Relaxed structures from a DFT study of Zn on Ga's site at the As core of the 30° Shockley partial in GaAs (F-43m)

They can include metastable forms and reference structures, such as a clean host or a free molecule. Learned potentials proposed many of the starting structures, and made any amorphous part.

The defect in the dipole's cell (As288Ga287Zn), relaxed in r2SCAN:
576
Lattice="21.4436 -19.6645 0.9696 20.3312 19.6645 -0.8532 0 0 16.0337" pbc="T T T"
As 12.493 9.407 -0.359
Ga 28.722 10.232 -0.287
As 17.195 6.133 -0.184
As 24.151 6.124 -0.153
Ga 19.514 6.941 -0.152
Ga 26.457 6.94 -0.206
As 19.487 9.394 -0.165
As 26.426 9.391 -0.211
Ga 14.827 10.214 -0.234
Ga 21.803 10.207 -0.16
As 14.854 12.676 -0.206
Ga 24.113 13.48 -0.152
As 21.912 2.852 -0.072
Ga 17.258 3.682 -0.118
Ga 24.217 3.671 -0.098
As 21.804 12.661 -0.125
Ga 17.186 13.487 -0.134
As 24.138 15.927 -0.079
Ga 15.22 0.415 0.047
Ga 22.025 0.399 0.046
As 17.252 15.944 -0.048
Ga 19.584 16.777 -0.022
As 12.983 -0.456 0.128
Ga 26.861 -2.858 0.238
Ga 12.984 -2.915 0.28
As 29.294 -6.935 0.403
As 31.642 -3.584 0.395
Ga 10.73 -6.302 0.463
Ga 31.623 -6.067 0.496
As 10.758 -3.898 0.468
As 8.391 -7.001 0.596
Ga 6.095 -2.878 0.705
Ga 33.998 -2.808 0.86
As 6.16 -0.44 0.878
Ga 3.934 0.421 0.956
As 41.225 -0.424 1.101
Ga 38.937 0.411 1.164
As 4.242 2.87 1.212
As 34.162 -0.366 1.283
Ga 6.616 3.671 1.318
As 6.641 6.139 1.377
Ga 34.49 3.748 1.505
As 34.528 6.19 1.537
Ga 8.982 6.931 1.562
Ga 11.328 10.256 1.618
As 9.564 -0.593 1.734
As 11.424 2.8 1.693
As 32.191 2.995 1.676
As 13.688 6.13 1.722
Ga 29.909 6.999 1.672
As 29.891 9.438 1.693
Ga 13.729 3.67 1.798
As 27.622 6.136 1.79
Ga 16.013 6.944 1.805
As 16 9.402 1.784
As 22.962 9.392 1.841
Ga 18.324 10.213 1.836
Ga 25.272 10.209 1.802
As 25.267 12.66 1.832
As 18.432 2.858 1.91
As 25.382 2.857 1.91
Ga 20.743 3.671 1.92
Ga 27.68 3.68 1.85
As 20.679 6.125 1.861
Ga 22.991 6.939 1.852
As 18.34 12.671 1.873
Ga 20.66 13.489 1.89
As 23.219 -0.419 2.048
As 30.042 -0.408 1.954
Ga 25.519 0.403 2.01
As 20.714 15.945 1.975
Ga 23.032 16.78 1.954
As 16.277 -0.414 2.112
Ga 11.75 0.367 2.054
Ga 18.573 0.408 2.069
As 18.734 -16.789 2.21
Ga 21.049 -15.961 2.177
As 21.044 -3.686 2.19
Ga 16.406 -2.867 2.215
Ga 23.356 -2.871 2.193
As 21.112 -13.505 2.255
Ga 16.501 -12.669 2.313
Ga 23.435 -12.69 2.267
As 16.504 -10.219 2.335
As 23.453 -10.231 2.292
Ga 18.814 -9.406 2.292
Ga 25.778 -9.415 2.336
As 18.791 -6.953 2.273
As 25.768 -6.957 2.308
Ga 14.154 -6.154 2.349
Ga 21.103 -6.14 2.258
As 14.114 -3.701 2.303
As 28.052 -3.678 2.285
Ga 30.372 -2.82 2.322
Ga 28.094 -6.135 2.38
Ga 9.56 -2.964 2.383
Ga 32.169 0.655 2.38
As 30.45 -10.255 2.485
Ga 11.876 -9.436 2.466
As 11.86 -6.996 2.491
As 32.793 -6.932 2.536
Ga 7.235 -6.17 2.613
As 7.251 -3.731 2.665
Ga 35.134 -6.149 2.756
As 35.191 -3.691 2.843
Zn 7.502 0.423 2.754
Ga 37.546 -2.89 2.934
As 2.846 -0.422 2.975
Ga 0.563 0.416 3.037
As 37.79 -0.436 3.149
Ga 35.507 0.367 3.249
As 7.811 2.808 3.3
As 35.618 2.856 3.461
Ga 10.138 3.599 3.601
As 10.173 6.085 3.596
Ga 33.38 6.991 3.561
As 12.497 9.413 3.65
Ga 31.085 3.848 3.69
As 31.051 6.262 3.679
Ga 12.493 6.939 3.7
Ga 28.736 10.232 3.716
As 14.924 2.856 3.845
As 28.842 2.862 3.842
As 17.188 6.126 3.825
Ga 26.465 6.951 3.799
As 19.489 9.395 3.842
As 26.432 9.402 3.795
Ga 14.827 10.223 3.776
Ga 21.806 10.212 3.848
As 14.848 12.686 3.805
As 21.917 2.854 3.934
Ga 17.248 3.67 3.894
Ga 24.219 3.672 3.909
As 24.159 6.126 3.853
Ga 19.509 6.939 3.857
As 21.817 12.669 3.882
Ga 17.179 13.49 3.879
Ga 24.131 13.493 3.852
As 24.187 15.949 3.927
Ga 22.06 0.403 4.043
Ga 28.914 0.381 3.98
As 17.236 15.947 3.973
Ga 19.565 16.776 3.991
As 19.766 -0.417 4.063
As 26.627 -0.421 4.057
Ga 15.049 0.411 4.084
As 22.193 -16.786 4.176
Ga 17.581 -15.965 4.23
Ga 24.529 -15.966 4.187
As 17.577 -3.69 4.215
As 24.531 -3.691 4.221
Ga 19.878 -2.87 4.185
As 12.73 -0.434 4.188
As 17.643 -13.506 4.3
As 24.593 -13.505 4.273
Ga 19.955 -12.686 4.266
Ga 26.926 -12.686 4.337
As 19.969 -10.228 4.293
Ga 22.286 -9.414 4.292
As 15.328 -6.963 4.338
As 22.268 -6.957 4.272
Ga 17.632 -6.142 4.279
Ga 24.588 -6.145 4.297
Ga 12.934 -2.88 4.297
Ga 26.849 -2.866 4.254
As 13.051 -10.239 4.437
As 26.952 -10.222 4.355
Ga 15.351 -9.411 4.35
As 29.299 -6.931 4.41
As 31.659 -3.582 4.4
Ga 29.287 -9.406 4.462
Ga 10.668 -6.129 4.48
Ga 31.629 -6.065 4.502
As 10.629 -3.652 4.482
As 8.382 -6.987 4.598
Ga 6.168 -2.861 4.727
As 6.415 -0.418 4.806
Ga 34.04 -2.845 4.854
Ga 32.255 0.65 4.863
Ga 4.112 0.405 4.951
As 41.156 -0.424 5.129
Ga 38.869 0.414 5.205
As 4.264 2.871 5.208
As 34.379 -0.431 5.278
Ga 6.62 3.69 5.251
As 6.647 6.15 5.38
Ga 34.512 3.753 5.484
As 34.537 6.193 5.545
As 32.229 2.975 5.639
Ga 8.988 6.933 5.558
Ga 11.328 10.258 5.626
As 11.378 2.792 5.706
As 13.676 6.114 5.734
Ga 29.903 7.008 5.709
As 29.889 9.444 5.711
Ga 13.713 3.648 5.814
Ga 27.671 3.685 5.828
As 27.617 6.14 5.798
Ga 16.005 6.935 5.813
As 15.996 9.395 5.79
As 22.96 9.389 5.848
Ga 18.322 10.208 5.843
Ga 25.269 10.201 5.811
As 25.258 12.65 5.846
As 30.242 -0.351 5.949
As 18.437 2.857 5.915
As 25.375 2.856 5.92
Ga 20.747 3.671 5.927
As 20.681 6.124 5.867
Ga 22.992 6.936 5.857
As 18.342 12.665 5.877
Ga 20.662 13.488 5.893
Ga 23.035 16.784 5.944
Ga 18.59 0.407 6.04
Ga 25.482 0.402 6.048
As 20.718 15.944 5.973
As 16.3 -0.42 6.057
As 23.192 -0.422 6.075
As 18.719 -16.788 6.223
Ga 21.038 -15.959 6.187
As 21.04 -3.687 6.205
Ga 16.409 -2.873 6.207
Ga 23.351 -2.873 6.205
As 21.107 -13.502 6.264
Ga 16.507 -12.667 6.319
Ga 23.43 -12.682 6.273
As 16.506 -10.217 6.347
As 23.454 -10.224 6.3
Ga 18.815 -9.406 6.303
Ga 25.78 -9.407 6.346
As 18.789 -6.953 6.287
As 25.776 -6.947 6.317
Ga 14.16 -6.16 6.343
Ga 21.101 -6.141 6.27
As 14.118 -3.709 6.28
As 28.075 -3.658 6.29
Ga 30.401 -2.784 6.32
Ga 11.615 0.389 6.26
Ga 11.876 -9.439 6.439
As 11.863 -6.999 6.429
Ga 28.105 -6.121 6.386
As 30.452 -10.254 6.493
As 32.79 -6.93 6.547
Ga 7.229 -6.206 6.629
Ga 9.522 -3 6.613
As 7.224 -3.77 6.708
Ga 35.129 -6.147 6.776
As 35.175 -3.687 6.879
As 2.865 -0.414 6.918
Ga 7.316 0.421 6.936
Ga 37.525 -2.878 6.955
Ga 0.581 0.42 6.999
As 9.502 -0.607 7.249
As 37.706 -0.418 7.204
Ga 35.41 0.443 7.339
As 7.751 2.845 7.294
As 35.601 2.901 7.482
Ga 10.139 3.594 7.629
As 10.152 6.079 7.606
Ga 33.373 6.995 7.567
Ga 31.087 3.73 7.676
As 31.071 6.181 7.677
Ga 12.484 6.931 7.708
As 12.492 9.407 7.657
Ga 28.724 10.226 7.728
As 28.814 2.886 7.84
As 17.194 6.133 7.833
Ga 26.457 6.938 7.811
As 26.426 9.389 7.805
Ga 14.826 10.214 7.783
As 14.854 12.676 7.811
Ga 28.999 0.441 7.913
As 14.945 2.852 7.85
As 21.912 2.852 7.945
Ga 17.257 3.68 7.898
Ga 24.217 3.671 7.919
As 24.151 6.123 7.864
Ga 19.513 6.941 7.865
As 19.488 9.395 7.852
Ga 21.804 10.208 7.857
As 21.806 12.663 7.892
Ga 17.185 13.487 7.882
Ga 24.116 13.481 7.862
As 24.138 15.934 7.937
As 26.699 -0.409 8.033
As 17.25 15.944 7.97
Ga 19.581 16.778 7.994
As 12.962 -0.456 8.149
As 19.723 -0.416 8.08
Ga 15.207 0.412 8.066
Ga 22.024 0.399 8.062
As 22.197 -16.784 8.175
Ga 17.581 -15.96 8.246
Ga 24.532 -15.96 8.178
As 17.561 -3.686 8.226
As 24.541 -3.684 8.227
Ga 19.866 -2.868 8.194
As 17.642 -13.502 8.312
As 24.592 -13.502 8.274
Ga 19.955 -12.685 8.276
Ga 26.925 -12.69 8.342
As 19.972 -10.228 8.302
Ga 22.289 -9.412 8.302
As 15.314 -6.96 8.349
As 22.274 -6.955 8.28
Ga 17.62 -6.14 8.289
Ga 24.594 -6.14 8.304
Ga 12.985 -2.916 8.298
Ga 26.861 -2.858 8.255
As 13.029 -10.22 8.444
As 26.951 -10.225 8.364
Ga 15.339 -9.412 8.359
As 29.294 -6.934 8.421
As 31.642 -3.584 8.413
Ga 29.285 -9.409 8.47
Ga 10.73 -6.301 8.481
Ga 31.623 -6.067 8.513
As 10.755 -3.893 8.483
As 8.392 -7.006 8.608
Ga 6.103 -2.898 8.732
Ga 33.998 -2.808 8.877
As 6.139 -0.426 8.889
Ga 3.901 0.438 8.987
As 41.219 -0.423 9.12
Ga 38.932 0.412 9.182
As 4.221 2.882 9.225
As 34.161 -0.366 9.299
Ga 6.587 3.682 9.289
As 6.637 6.143 9.393
Ga 34.49 3.748 9.522
As 34.528 6.189 9.553
Ga 8.982 6.927 9.576
Ga 11.327 10.253 9.635
As 11.424 2.808 9.7
As 32.19 2.995 9.693
As 13.687 6.129 9.738
Ga 29.909 6.997 9.688
As 29.892 9.435 9.708
As 9.578 -0.621 9.777
Ga 13.739 3.671 9.814
As 27.622 6.135 9.806
Ga 16.014 6.944 9.822
As 15.999 9.401 9.801
Ga 25.271 10.204 9.819
As 25.263 12.655 9.849
As 18.431 2.857 9.926
As 25.382 2.856 9.927
Ga 20.743 3.67 9.937
Ga 27.679 3.68 9.867
As 20.678 6.124 9.877
Ga 22.991 6.937 9.868
As 22.961 9.39 9.857
Ga 18.323 10.212 9.853
As 18.339 12.67 9.889
Ga 20.659 13.487 9.907
As 30.041 -0.408 9.971
Ga 25.519 0.403 10.026
As 20.709 15.944 9.992
Ga 23.027 16.775 9.971
As 16.275 -0.416 10.126
As 23.219 -0.42 10.064
Ga 11.762 0.394 10.086
Ga 18.572 0.407 10.084
As 18.731 -16.789 10.227
Ga 21.046 -15.96 10.193
As 21.044 -3.686 10.206
Ga 16.408 -2.869 10.231
Ga 23.356 -2.871 10.209
As 21.11 -13.504 10.272
Ga 16.501 -12.67 10.329
Ga 23.432 -12.688 10.282
As 23.452 -10.229 10.31
Ga 18.814 -9.408 10.308
As 18.791 -6.954 10.29
As 25.767 -6.956 10.327
Ga 21.103 -6.14 10.275
As 14.116 -3.705 10.317
As 28.051 -3.678 10.303
Ga 30.372 -2.82 10.339
As 16.505 -10.221 10.351
Ga 25.777 -9.414 10.356
Ga 14.157 -6.158 10.365
Ga 28.093 -6.135 10.398
Ga 9.556 -3.01 10.417
Ga 32.168 0.655 10.396
As 30.449 -10.259 10.503
Ga 11.877 -9.44 10.48
As 11.863 -6.999 10.506
As 32.792 -6.934 10.553
Ga 7.236 -6.199 10.628
As 7.25 -3.757 10.683
Ga 35.133 -6.151 10.773
Ga 7.491 0.413 10.772
As 35.188 -3.692 10.86
Ga 37.543 -2.891 10.951
As 2.828 -0.425 10.996
Ga 0.547 0.419 11.057
As 37.785 -0.437 11.166
Ga 35.503 0.367 11.266
As 7.795 2.827 11.288
As 35.617 2.856 11.479
Ga 10.171 3.582 11.632
As 10.162 6.07 11.614
Ga 33.38 6.989 11.577
Ga 31.084 3.848 11.707
As 31.051 6.262 11.697
Ga 12.489 6.928 11.718
As 12.492 9.405 11.667
Ga 28.738 10.225 11.733
As 17.188 6.125 11.842
Ga 26.464 6.95 11.816
As 26.432 9.4 11.813
Ga 14.824 10.219 11.793
As 14.844 12.683 11.822
As 14.925 2.854 11.862
As 28.841 2.862 11.859
Ga 17.25 3.67 11.911
Ga 24.219 3.671 11.925
As 24.159 6.125 11.87
Ga 19.509 6.938 11.874
As 19.488 9.394 11.859
Ga 21.806 10.211 11.866
As 21.816 12.668 11.899
Ga 17.176 13.487 11.896
Ga 24.131 13.489 11.872
As 24.182 15.947 11.945
Ga 28.913 0.381 11.996
As 21.917 2.854 11.95
As 17.232 15.944 11.989
Ga 19.56 16.774 12.008
As 19.767 -0.418 12.078
As 26.626 -0.421 12.074
Ga 15.055 0.408 12.101
Ga 22.061 0.403 12.058
As 22.186 -16.784 12.194
Ga 17.579 -15.964 12.248
Ga 24.52 -15.958 12.208
As 17.578 -3.691 12.232
As 24.53 -3.69 12.238
Ga 19.879 -2.87 12.201
As 12.734 -0.437 12.208
As 17.642 -13.505 12.318
As 24.588 -13.501 12.292
Ga 19.954 -12.686 12.284
As 19.968 -10.228 12.311
Ga 22.285 -9.414 12.31
As 22.267 -6.957 12.29
Ga 17.633 -6.143 12.295
Ga 24.587 -6.145 12.315
Ga 12.94 -2.887 12.311
Ga 26.849 -2.866 12.271
Ga 26.922 -12.69 12.359
As 26.952 -10.226 12.373
Ga 15.351 -9.413 12.367
As 15.329 -6.965 12.354
As 29.298 -6.934 12.428
As 31.658 -3.583 12.417
As 13.051 -10.241 12.452
Ga 29.286 -9.409 12.481
Ga 10.673 -6.142 12.497
Ga 31.628 -6.067 12.519
As 10.638 -3.667 12.508
As 8.385 -6.994 12.617
Ga 6.172 -2.9 12.737
As 6.418 -0.439 12.837
Ga 34.038 -2.846 12.871
Ga 32.253 0.65 12.881
Ga 4.093 0.409 12.96
As 41.146 -0.426 13.147
Ga 38.861 0.415 13.222
As 4.255 2.868 13.227
As 34.377 -0.432 13.296
Ga 6.608 3.666 13.303
As 6.649 6.133 13.393
Ga 34.511 3.753 13.501
As 34.536 6.193 13.562
Ga 8.988 6.925 13.582
Ga 11.326 10.255 13.644
As 11.385 2.784 13.736
As 32.228 2.975 13.657
Ga 29.903 7.008 13.727
As 29.889 9.444 13.731
Ga 13.719 3.647 13.834
Ga 27.671 3.685 13.846
As 13.675 6.113 13.752
As 27.617 6.14 13.815
Ga 16.005 6.934 13.83
As 15.995 9.394 13.807
Ga 25.269 10.2 13.828
As 18.438 2.857 13.933
As 25.375 2.856 13.937
Ga 20.747 3.671 13.944
As 20.681 6.124 13.884
Ga 22.993 6.936 13.873
As 22.96 9.388 13.865
Ga 18.322 10.207 13.86
As 25.258 12.648 13.864
As 18.341 12.664 13.893
Ga 20.661 13.486 13.911
As 30.241 -0.351 13.966
As 20.716 15.942 13.988
Ga 23.034 16.781 13.967
As 16.308 -0.421 14.072
As 23.191 -0.422 14.092
Ga 18.596 0.408 14.055
Ga 25.482 0.402 14.065
As 18.718 -16.787 14.24
Ga 21.037 -15.958 14.208
As 21.04 -3.687 14.222
Ga 16.41 -2.874 14.224
Ga 23.351 -2.873 14.222
As 21.106 -13.502 14.282
Ga 16.506 -12.667 14.337
Ga 23.429 -12.682 14.295
As 23.453 -10.224 14.318
Ga 18.815 -9.406 14.32
As 18.789 -6.953 14.305
As 25.776 -6.948 14.334
Ga 21.101 -6.141 14.288
As 14.12 -3.711 14.296
As 28.074 -3.658 14.307
Ga 30.4 -2.784 14.337
Ga 11.624 0.377 14.282
As 16.506 -10.217 14.365
Ga 25.78 -9.409 14.365
As 11.866 -7.005 14.448
Ga 14.162 -6.162 14.359
Ga 28.105 -6.121 14.403
As 30.451 -10.26 14.51
Ga 11.877 -9.444 14.456
As 32.788 -6.933 14.564
Ga 7.23 -6.209 14.646
Ga 9.527 -3.007 14.633
As 7.227 -3.776 14.728
Ga 35.128 -6.149 14.793
As 35.174 -3.688 14.896
As 2.863 -0.419 14.931
Ga 37.524 -2.879 14.973
Ga 0.58 0.419 15.009
Ga 7.34 0.413 14.984
As 37.704 -0.419 15.223
As 9.525 -0.619 15.256
As 7.761 2.839 15.329
Ga 35.409 0.443 15.356
As 35.601 2.901 15.499
As 10.154 6.077 15.627
Ga 33.373 6.996 15.585
Ga 10.148 3.591 15.663
Ga 31.086 3.73 15.693
As 31.07 6.182 15.695
Ga 12.484 6.931 15.727
Ga 28.999 0.441 15.93
As 14.947 2.854 15.87
As 28.814 2.886 15.857
As 19.724 -0.415 16.098
As 26.699 -0.409 16.05
As 22.199 -16.786 16.193
Ga 24.537 -15.966 16.214
As 17.56 -3.685 16.244
As 24.541 -3.684 16.243
Ga 19.865 -2.867 16.211
Ga 17.581 -15.959 16.264
As 17.642 -13.502 16.329
As 24.595 -13.507 16.292
Ga 19.955 -12.684 16.295
As 19.972 -10.227 16.32
Ga 22.289 -9.412 16.32
As 22.273 -6.955 16.297
Ga 17.619 -6.139 16.306
Ga 24.594 -6.14 16.321
Ga 26.93 -12.699 16.363
As 26.953 -10.231 16.378
Ga 15.339 -9.41 16.377
As 15.312 -6.959 16.367
As 13.029 -10.22 16.463
Ga 29.285 -9.41 16.487
